Relaxed structures from a DFT study of these cases:
- W on Si's site in W5Si3 (I4/mcm)
- W on Si's site paired with interstitial Si in W5Si3 (I4/mcm)
- interstitial W in W5Si3 (I4/mcm)
- Si on W's site in W5Si3 (I4/mcm)
- W vacancy in W5Si3 (I4/mcm)
- Si vacancy in W5Si3 (I4/mcm)

They can include metastable forms and reference structures, such as a clean host or a free molecule. Learned potentials proposed many of the starting structures, and made any amorphous part.

A periodic cell (Si49W80), relaxed in r2SCAN:
129
Lattice="9.6182 -9.6182 0 -9.6182 -9.6182 0 9.6182 0 -9.881" pbc="T T T"
W 12.283 -15.17 -9.879
Si 11.233 -12.812 -9.875
W 13.698 -12.26 -9.873
W 8.875 -11.762 -9.879
Si 16.041 -11.222 -9.877
W 11.785 -10.347 -9.873
W 17.07 -8.885 -9.879
Si 12.824 -8.004 -9.876
W 15.16 -6.975 -9.879
Si 8.006 -6.421 -9.86
Si 6.382 -11.209 -9.742
Si 3.218 -8.044 -9.742
Si 4.815 -14.445 -8.658
Si -0.018 -9.612 -8.658
Si 9.649 -9.61 -8.653
Si 4.817 -4.778 -8.653
W 9.62 -14.426 -8.644
W 3.956 -10.47 -8.636
W 14.431 -9.615 -8.642
Si 5.606 -8.821 -8.627
W 9.629 -4.798 -8.647
Si 6.428 -17.617 -7.4
W 8.899 -17.084 -7.413
W 6.962 -15.146 -7.413
W 2.678 -13.738 -7.406
W 12.284 -13.701 -7.418
Si 7.989 -12.782 -7.425
W 5.49 -12.323 -7.411
W 10.344 -11.761 -7.418
W 0.689 -11.749 -7.407
Si 12.818 -11.228 -7.405
W 7.497 -10.25 -7.425
W 2.103 -8.937 -7.41
W 11.789 -8.881 -7.407
W 8.963 -7.456 -7.419
W 13.712 -6.965 -7.408
W 4.177 -6.931 -7.425
Si 1.645 -6.438 -7.425
Si 11.254 -6.41 -7.417
W 6.971 -5.465 -7.419
Si 8.017 -3.173 -7.418
W 5.546 -2.638 -7.407
W 7.462 -0.715 -7.408
Si 6.61 -7.818 -6.831
Si 3.038 -11.389 -6.702
W 4.856 -9.572 -6.297
Si 4.819 -14.445 -6.163
W 9.621 -14.425 -6.185
Si -0.018 -9.608 -6.163
Si 9.638 -9.612 -6.176
Si 4.815 -4.789 -6.176
W 9.636 -4.791 -6.167
W 14.432 -9.613 -6.149
Si 8.005 -16.04 -4.963
Si 11.232 -12.814 -4.963
W 8.878 -11.768 -4.964
Si 6.413 -11.221 -5.038
W 11.783 -10.348 -4.959
Si 3.206 -8.014 -5.038
W 2.659 -5.549 -4.964
W 4.079 -2.644 -4.959
Si 3.203 -17.62 -4.937
W 5.543 -16.587 -4.94
W 2.663 -15.153 -4.919
W 6.972 -13.695 -4.94
Si 1.632 -12.795 -4.889
W -0.726 -11.765 -4.919
Si -3.193 -11.224 -4.937
W -2.159 -8.884 -4.94
W 0.732 -7.455 -4.939
W 10.356 -7.452 -4.935
Si 8.005 -6.422 -4.927
W 6.975 -4.071 -4.935
W 4.151 -12.343 -4.792
W 2.084 -10.276 -4.792
W 7.521 -8.932 -4.826
W 5.495 -6.906 -4.826
Si 4.836 -14.465 -3.683
W 0.005 -14.422 -3.702
W -4.806 -9.615 -3.655
Si -0.038 -9.591 -3.683
W 4.812 -9.615 -3.744
Si 9.649 -9.628 -3.71
W -0.002 -4.811 -3.72
Si 4.799 -4.779 -3.71
W 2.14 -18.478 -2.523
W 4.069 -16.575 -2.491
Si 1.613 -16.029 -2.454
W 2.658 -13.699 -2.451
Si -1.602 -12.814 -2.454
Si 8.014 -12.817 -2.479
W -4.051 -12.287 -2.523
W 0.727 -11.769 -2.451
Si 3.197 -11.23 -2.482
W -2.148 -10.358 -2.491
W 7.447 -10.369 -2.459
Si 6.43 -7.997 -2.482
W 8.898 -7.453 -2.474
W -0.715 -7.445 -2.49
W 4.058 -6.981 -2.459
Si 1.61 -6.413 -2.478
W -2.636 -5.524 -2.49
W 6.974 -5.529 -2.474
W 2.639 -4.099 -2.536
W 0.709 -2.17 -2.536
W 5.571 -12.261 -2.427
W 2.166 -8.856 -2.427
Si -3.19 -7.999 -2.437
Si 3.197 -1.612 -2.446
Si 4.796 -14.38 -1.255
Si 0.047 -9.631 -1.255
W 4.81 -9.617 -1.259
Si 9.537 -9.587 -1.291
Si 4.84 -4.89 -1.291
W 0.002 -14.425 -1.229
W 0.006 -4.803 -1.24
W -4.799 -9.607 -1.1
W -5.504 -12.477 -0.222
W -7.668 -10.313 -0.222
W -2.027 -8.913 -0.122
W -4.104 -6.836 -0.122
W 0.748 -17.091 -0.008
Si -1.612 -16.039 0.001
W -2.664 -13.678 -0.008
W 0.74 -7.457 -0.022
W 2.659 -5.53 -0.033
W -2.648 -4.069 -0.022
Si 1.62 -3.188 -0.002
W -0.721 -2.149 -0.033

A periodic cell (Si48W81), relaxed in r2SCAN:
129
Lattice="9.6182 -9.6182 0 -9.6182 -9.6182 0 9.6182 0 -9.881" pbc="T T T"
W 6.967 -13.708 -9.87
W 8.9 -11.775 -9.87
Si 16.05 -11.24 -9.856
W 11.765 -10.398 -9.765
Si 12.816 -8.006 -9.823
W 10.342 -7.473 -9.839
W 15.208 -6.955 -9.765
W 12.283 -5.533 -9.839
W 9.593 -14.402 -8.655
Si -0.073 -9.665 -8.706
W 4.829 -9.638 -8.684
Si 4.856 -4.735 -8.706
Si 4.81 -14.415 -8.616
Si 9.606 -9.618 -8.617
W 14.424 -9.614 -8.633
W 9.618 -4.808 -8.644
W 2.095 -9.139 -7.688
W 4.33 -6.903 -7.688
W 1.701 -6.511 -7.532
Si 6.421 -17.632 -7.381
W 8.859 -17.125 -7.423
W 6.97 -15.143 -7.394
W 2.644 -13.718 -7.396
W 12.317 -13.669 -7.424
Si 8.002 -12.811 -7.391
W 5.548 -12.279 -7.411
W 0.736 -11.781 -7.43
W 10.334 -11.779 -7.395
Si 3.225 -11.296 -7.409
Si 12.823 -11.23 -7.381
W 7.471 -10.356 -7.412
W 11.769 -8.888 -7.381
Si 6.487 -8.034 -7.409
W 8.909 -7.452 -7.396
W 13.698 -6.959 -7.381
Si 11.233 -6.424 -7.4
W 6.973 -5.545 -7.43
Si 8.006 -3.197 -7.396
W 5.544 -2.657 -7.402
W 7.467 -0.735 -7.402
Si 4.806 -14.419 -6.167
W 9.623 -14.432 -6.184
Si 0.014 -9.641 -6.188
W 4.821 -9.63 -6.199
Si 9.61 -9.614 -6.167
W 14.426 -9.616 -6.169
Si 4.833 -4.823 -6.188
W 9.621 -4.811 -6.168
Si 3.052 -7.86 -5.985
W 0.676 -7.482 -4.96
W 2.673 -5.483 -4.961
Si 6.433 -1.623 -4.954
W 5.543 -16.574 -4.944
Si 7.996 -16.032 -4.946
W 2.646 -15.143 -4.937
W 6.96 -13.688 -4.937
Si 1.626 -12.751 -4.946
Si 11.223 -12.804 -4.947
W 4.089 -12.259 -4.948
W -0.711 -11.76 -4.946
W 8.879 -11.768 -4.938
Si 6.412 -11.22 -4.918
W 11.765 -10.352 -4.944
W 2.198 -10.178 -4.922
W -2.146 -8.891 -4.941
W 7.45 -8.897 -4.948
Si 12.81 -8 -4.941
W 10.334 -7.454 -4.937
W 5.369 -7.007 -4.922
Si 7.942 -6.434 -4.946
W 6.951 -4.097 -4.946
W 4.082 -2.662 -4.941
Si 2.996 -7.804 -3.901
W 0.004 -14.431 -3.716
Si 4.808 -14.417 -3.718
W -4.806 -9.621 -3.716
Si 0.008 -9.617 -3.685
W 4.785 -9.594 -3.709
Si 9.608 -9.616 -3.718
W 0.034 -4.842 -3.708
Si 4.809 -4.816 -3.685
W 2.149 -18.501 -2.51
W 4.074 -16.576 -2.51
W 2.645 -13.682 -2.512
Si -1.612 -12.814 -2.49
Si 8.009 -12.818 -2.496
W -4.075 -12.266 -2.483
W 5.539 -12.266 -2.481
W 0.721 -11.765 -2.473
Si 3.203 -11.243 -2.479
W -2.161 -10.352 -2.482
W 7.458 -10.347 -2.481
Si -3.186 -8.008 -2.51
Si 6.435 -8.012 -2.479
W 8.874 -7.454 -2.512
W -2.643 -5.53 -2.498
W 6.957 -5.53 -2.473
W 0.722 -2.165 -2.498
Si 3.199 -1.622 -2.51
Si 1.613 -16.04 -2.448
W -0.731 -7.477 -2.43
W 2.669 -4.078 -2.43
Si 1.627 -6.435 -2.325
W 2.072 -9.016 -2.17
W 4.208 -6.881 -2.17
Si 4.816 -14.403 -1.276
W -4.823 -9.604 -1.256
Si 9.594 -9.624 -1.277
W -0.001 -14.425 -1.244
Si -0.072 -9.652 -1.184
W 4.822 -9.63 -1.216
W -0.006 -4.802 -1.235
Si 4.843 -4.736 -1.184
W -7.474 -10.391 -0.149
W -4.036 -6.953 -0.149
W 0.676 -17.115 -0.038
Si -1.6 -16.038 -0.007
W 2.688 -15.103 -0.038
Si 1.611 -12.827 -0.007
W -5.536 -12.264 -0.001
W 4.08 -12.258 -0.003
Si -3.186 -11.241 -0.04
W -2.163 -8.891 -0.002
W 7.45 -8.888 -0.003
Si -6.447 -7.98 -0.018
Si -1.593 -6.428 -0.012
W -2.64 -4.09 -0.024
Si 1.62 -3.215 -0.012
W -0.718 -2.168 -0.024

A periodic cell (Si48W81), relaxed in r2SCAN:
129
Lattice="9.6182 -9.6182 0 -9.6182 -9.6182 0 9.6182 0 -9.881" pbc="T T T"
W 12.278 -15.163 -9.868
W 13.701 -12.252 -9.863
Si 6.425 -11.245 -9.869
Si 16.046 -11.178 -9.879
W 2.144 -10.351 -9.867
Si 3.203 -8.021 -9.858
W 10.341 -7.458 -9.869
Si 11.24 -3.181 -9.866
W 8.9 -2.13 -9.854
W 7.496 -8.95 -9.754
Si 8.002 -6.433 -9.781
W 5.505 -6.944 -9.743
W 6.95 -3.978 -9.677
Si 4.793 -14.407 -8.709
W 9.643 -14.414 -8.679
Si 0.014 -9.635 -8.668
W 14.407 -9.611 -8.662
W 4.799 -9.639 -8.622
Si 9.639 -9.629 -8.632
Si 4.793 -4.789 -8.592
W 9.616 -4.785 -8.639
W 6.948 -15.119 -7.557
W 13.6 -6.946 -7.624
Si 6.437 -17.616 -7.519
W 8.953 -17.11 -7.546
W 2.638 -13.697 -7.437
W 12.286 -13.694 -7.411
Si 8.024 -12.817 -7.441
W 5.548 -12.274 -7.432
W 0.73 -11.753 -7.395
W 10.355 -11.759 -7.434
Si 3.195 -11.239 -7.388
Si 12.803 -11.236 -7.435
W 7.472 -10.375 -7.365
W 2.151 -8.893 -7.408
W 11.752 -8.896 -7.447
Si 6.423 -8.014 -7.377
W 8.878 -7.474 -7.391
W 4.071 -6.967 -7.362
Si 1.63 -6.421 -7.431
Si 11.182 -6.424 -7.422
W 6.963 -5.542 -7.354
Si 8.014 -3.171 -7.351
W 5.538 -2.635 -7.384
W 7.462 -0.719 -7.432
Si 4.794 -14.381 -6.257
W 9.714 -14.369 -6.21
Si 0.002 -9.607 -6.189
W 4.817 -9.623 -6.165
Si 9.621 -9.622 -6.174
W 14.381 -9.619 -6.191
Si 4.812 -4.797 -6.158
W 9.615 -4.793 -6.172
Si 8.119 -16.085 -5.491
W 5.25 -16.664 -5.402
W 2.623 -15.137 -5.027
W 7.058 -13.863 -5.017
W 8.909 -11.764 -4.954
W -2.127 -8.856 -4.98
W 2.671 -5.521 -4.954
Si 1.626 -12.795 -4.928
W 4.122 -12.264 -4.934
W -0.73 -11.749 -4.933
Si 6.449 -11.289 -4.935
Si -3.187 -11.196 -4.947
W 2.14 -10.345 -4.945
W 11.771 -10.347 -4.949
W 7.456 -8.897 -4.938
Si 3.198 -8.011 -4.935
Si 12.73 -8.034 -4.853
W 0.758 -7.464 -4.948
W 10.323 -7.465 -4.948
W 5.536 -6.954 -4.928
Si 8.001 -6.418 -4.939
W 6.961 -4.063 -4.929
Si 1.62 -3.192 -4.872
W 4.102 -2.644 -4.932
W 4.921 -14.536 -3.71
W 0.01 -14.432 -3.713
W -4.742 -9.565 -3.689
Si -0.022 -9.593 -3.71
W 4.818 -9.624 -3.707
Si 9.618 -9.614 -3.71
Si -2.845 -6.771 -3.711
W -0.048 -4.872 -3.73
Si 4.808 -4.804 -3.71
Si 8.038 -12.727 -2.567
W 2.15 -18.524 -2.465
Si 1.674 -16.063 -2.485
W 2.65 -13.736 -2.486
Si -1.603 -12.812 -2.485
W -4.093 -12.285 -2.466
W 0.73 -11.754 -2.475
Si 3.181 -11.241 -2.492
W -2.151 -10.372 -2.471
W 7.469 -10.319 -2.472
W 2.135 -8.885 -2.486
Si 6.422 -7.998 -2.481
W 8.9 -7.452 -2.482
W 4.067 -6.957 -2.49
Si 1.582 -6.428 -2.473
W 6.959 -5.532 -2.491
W 2.648 -4.098 -2.487
W 0.733 -2.15 -2.47
Si 3.196 -1.616 -2.547
W 4.248 -16.672 -2.402
W 5.523 -12.238 -2.394
W -0.758 -7.487 -2.44
W -2.569 -5.248 -2.018
Si -3.147 -8.113 -1.926
W 0.009 -14.431 -1.254
Si 4.801 -4.808 -1.262
Si 4.766 -14.409 -1.163
W -4.863 -9.71 -1.209
Si -0.008 -9.617 -1.231
W 4.797 -9.611 -1.247
Si 9.625 -9.617 -1.245
W 0.004 -4.759 -1.228
W 0.761 -17.086 -0.054
W -2.647 -13.685 -0.057
Si 3.175 -8.01 -0.069
W 5.546 -6.959 -0.066
Si -1.6 -16.037 -0.043
Si 1.625 -12.81 -0.032
W -5.538 -12.282 -0.008
W -0.721 -11.765 -0.012
W 2.139 -10.345 -0.024
W 7.477 -8.874 -0.028
W 2.639 -5.535 -0.035

A periodic cell (Si48W81), relaxed in r2SCAN:
129
Lattice="9.6182 -9.6182 0 -9.6182 -9.6182 0 9.6182 0 -9.881" pbc="T T T"
W 10.339 -17.104 -9.85
Si 7.999 -16.053 -9.863
W 8.898 -11.776 -9.866
Si 16.036 -11.213 -9.855
W 17.095 -8.883 -9.864
Si 3.193 -8.056 -9.876
Si 12.814 -7.989 -9.866
W 5.538 -6.982 -9.86
W 6.961 -4.071 -9.865
Si 11.237 -12.801 -9.778
W 11.743 -10.284 -9.751
W 12.289 -15.256 -9.674
W 13.734 -12.29 -9.74
Si 4.828 -14.445 -8.706
Si -0.012 -9.599 -8.665
W 4.832 -9.623 -8.659
W 9.596 -4.82 -8.676
W 9.623 -14.449 -8.636
Si 9.6 -9.605 -8.629
W 14.44 -9.595 -8.618
Si 4.828 -4.827 -8.588
W 2.672 -13.733 -7.554
W 5.639 -12.288 -7.62
W 0.667 -11.742 -7.543
Si 3.184 -11.236 -7.516
Si 6.425 -17.613 -7.385
W 8.89 -17.099 -7.392
W 6.983 -15.155 -7.434
W 12.276 -13.692 -7.351
Si 8.057 -12.81 -7.418
W 10.361 -11.761 -7.388
Si 12.816 -11.22 -7.373
W 7.487 -10.338 -7.444
W 2.159 -8.897 -7.429
W 11.767 -8.859 -7.362
Si 6.436 -7.998 -7.431
W 8.884 -7.475 -7.431
W 4.082 -6.981 -7.381
W 13.691 -6.96 -7.429
Si 11.214 -6.417 -7.439
W 6.953 -5.54 -7.408
Si 7.99 -3.194 -7.428
W 5.55 -2.649 -7.359
W 7.47 -0.723 -7.404
Si 1.607 -6.445 -7.348
Si 4.826 -14.471 -6.254
W 9.624 -14.441 -6.169
Si 0 -9.627 -6.185
W 4.858 -9.616 -6.188
Si 9.618 -9.613 -6.171
W 14.422 -9.611 -6.162
W 9.525 -4.865 -6.208
Si 4.808 -4.819 -6.155
Si 1.503 -12.767 -5.489
W 4.37 -12.188 -5.399
W 2.563 -14.99 -5.014
W 6.997 -13.715 -5.023
W 2.129 -10.378 -4.977
W 10.329 -7.47 -4.951
W 6.95 -4.095 -4.951
Si 3.172 -17.563 -4.932
W 5.499 -16.588 -4.931
W -0.755 -11.77 -4.945
W 8.916 -11.769 -4.945
Si -3.195 -11.223 -4.932
W 11.783 -10.337 -4.935
W -2.137 -8.889 -4.941
W 7.467 -8.887 -4.946
Si 3.189 -8.038 -4.944
W 0.732 -7.485 -4.93
W 5.519 -6.971 -4.929
Si -1.624 -6.439 -4.924
Si 8.001 -6.424 -4.87
W 2.66 -5.553 -4.926
Si 1.619 -3.198 -4.935
W 4.085 -2.661 -4.925
Si 6.509 -11.2 -4.849
W 0.051 -14.362 -3.727
W 4.7 -14.317 -3.707
Si 2.848 -12.464 -3.706
W 4.745 -9.669 -3.686
W -4.816 -9.61 -3.703
Si 0.024 -9.642 -3.707
Si 9.621 -9.62 -3.707
W -0.007 -4.801 -3.71
Si 4.813 -4.812 -3.707
Si 1.583 -16.126 -2.565
W 2.152 -18.533 -2.468
Si -1.579 -12.806 -2.47
Si 7.946 -12.789 -2.482
W -4.064 -12.277 -2.487
W -2.133 -10.35 -2.483
W 7.471 -10.328 -2.462
W 2.153 -8.862 -2.468
Si -3.178 -7.993 -2.489
Si 6.424 -8 -2.544
W -0.728 -7.48 -2.472
W 8.888 -7.466 -2.468
W 4.096 -6.949 -2.462
Si 1.606 -6.422 -2.481
W -2.648 -5.498 -2.483
W 6.972 -5.518 -2.484
W 2.662 -4.084 -2.488
W 0.72 -2.163 -2.478
Si 3.199 -1.618 -2.478
W 4.098 -16.614 -2.39
W 5.372 -12.18 -2.399
W 0.761 -11.747 -2.436
W 2.571 -13.987 -2.014
Si 3.15 -11.12 -1.924
W -0.006 -4.803 -1.252
Si 4.82 -4.808 -1.259
W -0.002 -14.475 -1.225
Si 4.854 -14.443 -1.16
W -4.795 -9.623 -1.244
Si 0.01 -9.618 -1.228
Si 9.614 -9.617 -1.242
W 4.866 -9.524 -1.206
W -5.543 -12.275 -0.063
Si -3.172 -11.224 -0.066
W 2.65 -5.549 -0.054
W -0.759 -2.148 -0.051
W -2.636 -13.7 -0.032
W -7.475 -10.36 -0.025
W -2.136 -8.889 -0.021
W 0.723 -7.469 -0.009
W 5.541 -6.952 -0.005
Si -1.622 -6.425 -0.029
Si 1.602 -3.197 -0.04

A periodic cell (Si48W81), relaxed in r2SCAN:
129
Lattice="9.6182 -9.6182 0 -9.6182 -9.6182 0 9.6182 0 -9.881" pbc="T T T"
W 6.966 -13.684 -9.864
W 4.092 -12.255 -9.871
W 8.874 -11.776 -9.864
Si 16.052 -11.243 -9.867
W 11.775 -10.35 -9.868
W 7.445 -8.902 -9.871
Si 12.811 -8.002 -9.864
W 10.335 -7.453 -9.862
W 15.158 -6.967 -9.868
W 12.262 -5.526 -9.862
Si 7.964 -16.005 -9.83
Si 11.195 -12.774 -9.831
Si 6.389 -11.199 -9.788
W 2.171 -10.188 -9.839
W 5.378 -6.981 -9.839
Si 7.931 -6.426 -9.848
W 6.93 -4.09 -9.845
Si 11.234 -3.123 -9.848
W 8.898 -2.122 -9.845
W 4.624 -9.434 -8.66
W 9.803 -14.612 -8.632
Si 4.811 -14.426 -8.646
Si 9.616 -9.62 -8.646
W 14.435 -9.626 -8.646
Si 0.105 -9.513 -8.646
W 2.404 -7.214 -8.646
Si 4.703 -4.915 -8.646
W 9.61 -4.802 -8.647
W 9.048 -17.065 -7.453
W 12.255 -13.858 -7.452
Si 8.037 -12.847 -7.505
Si 3.231 -11.273 -7.462
Si 6.463 -8.041 -7.462
Si 6.496 -17.621 -7.444
W 6.982 -15.145 -7.421
W 2.651 -13.697 -7.425
W 5.552 -12.271 -7.428
W 10.335 -11.791 -7.421
W 0.741 -11.741 -7.394
Si 12.811 -11.305 -7.444
W 7.461 -10.362 -7.428
W 11.783 -8.902 -7.431
W 8.887 -7.461 -7.425
W 13.71 -6.975 -7.431
Si 11.234 -6.426 -7.428
W 6.932 -5.551 -7.394
Si 7.993 -3.185 -7.425
W 5.529 -2.688 -7.447
W 7.496 -0.72 -7.447
W 2.169 -9.086 -6.987
W 4.276 -6.979 -6.987
Si 1.643 -6.453 -6.64
Si 4.823 -14.42 -6.208
W 9.566 -14.376 -6.152
W 4.837 -9.647 -6.155
Si 9.61 -9.633 -6.208
W 14.44 -9.631 -6.201
W 9.609 -4.801 -6.198
Si -0.058 -9.633 -6.119
Si 4.824 -4.752 -6.119
W 5.584 -16.58 -5.033
W 2.668 -15.175 -5.012
Si 1.61 -12.838 -5.002
W 4.095 -12.271 -4.955
W 11.77 -10.394 -5.033
W 7.461 -8.905 -4.955
Si 12.831 -8.023 -4.992
W 10.365 -7.478 -5.011
Si 8.029 -6.42 -5.001
Si 6.437 -1.628 -4.994
W 6.966 -13.699 -4.944
W -0.723 -11.777 -4.935
W 8.889 -11.776 -4.944
Si 6.44 -11.249 -4.915
W -2.16 -8.893 -4.933
Si -1.604 -6.422 -4.945
W 6.967 -4.087 -4.935
Si 1.612 -3.205 -4.945
W 4.083 -2.65 -4.933
W 2.139 -10.423 -4.754
Si 3.186 -7.996 -4.785
W 5.613 -6.949 -4.755
W 0.639 -7.52 -4.722
W 2.71 -5.45 -4.722
Si 4.842 -14.392 -3.772
Si 9.582 -9.652 -3.772
W -0.016 -14.412 -3.725
W -4.784 -9.644 -3.739
W 4.825 -9.635 -3.687
W -0.025 -4.784 -3.673
Si -0.034 -9.655 -3.639
Si 4.845 -4.776 -3.639
W 2.098 -18.597 -2.69
W 4.169 -16.526 -2.69
W 2.67 -13.623 -2.657
W 8.813 -7.479 -2.657
Si 1.623 -16.05 -2.626
Si -1.631 -12.797 -2.497
W -4.081 -12.27 -2.467
W 5.532 -12.269 -2.476
W 0.713 -11.775 -2.456
W -2.158 -10.347 -2.467
W 7.459 -10.341 -2.477
Si -3.205 -8.006 -2.466
W -2.65 -5.535 -2.479
W 6.966 -5.523 -2.456
W 0.725 -2.16 -2.478
Si 3.197 -1.604 -2.466
Si 7.99 -12.8 -2.418
Si 3.198 -11.208 -2.41
W 2.14 -8.872 -2.4
Si 6.398 -8.008 -2.41
W -0.776 -7.467 -2.378
W 4.062 -6.95 -2.4
Si 1.596 -6.405 -2.42
W 2.657 -4.034 -2.378
W -0.029 -14.399 -1.257
Si 4.867 -14.413 -1.293
W -4.757 -9.671 -1.259
Si 9.603 -9.676 -1.293
Si -0.015 -9.626 -1.203
W 4.817 -9.627 -1.213
W -0.013 -4.797 -1.211
Si 4.816 -4.795 -1.204
Si -6.453 -7.976 -0.771
W 0.533 -17.067 -0.425
W 2.639 -14.96 -0.424
W 4.067 -12.305 -0.018
W 7.495 -8.877 -0.018
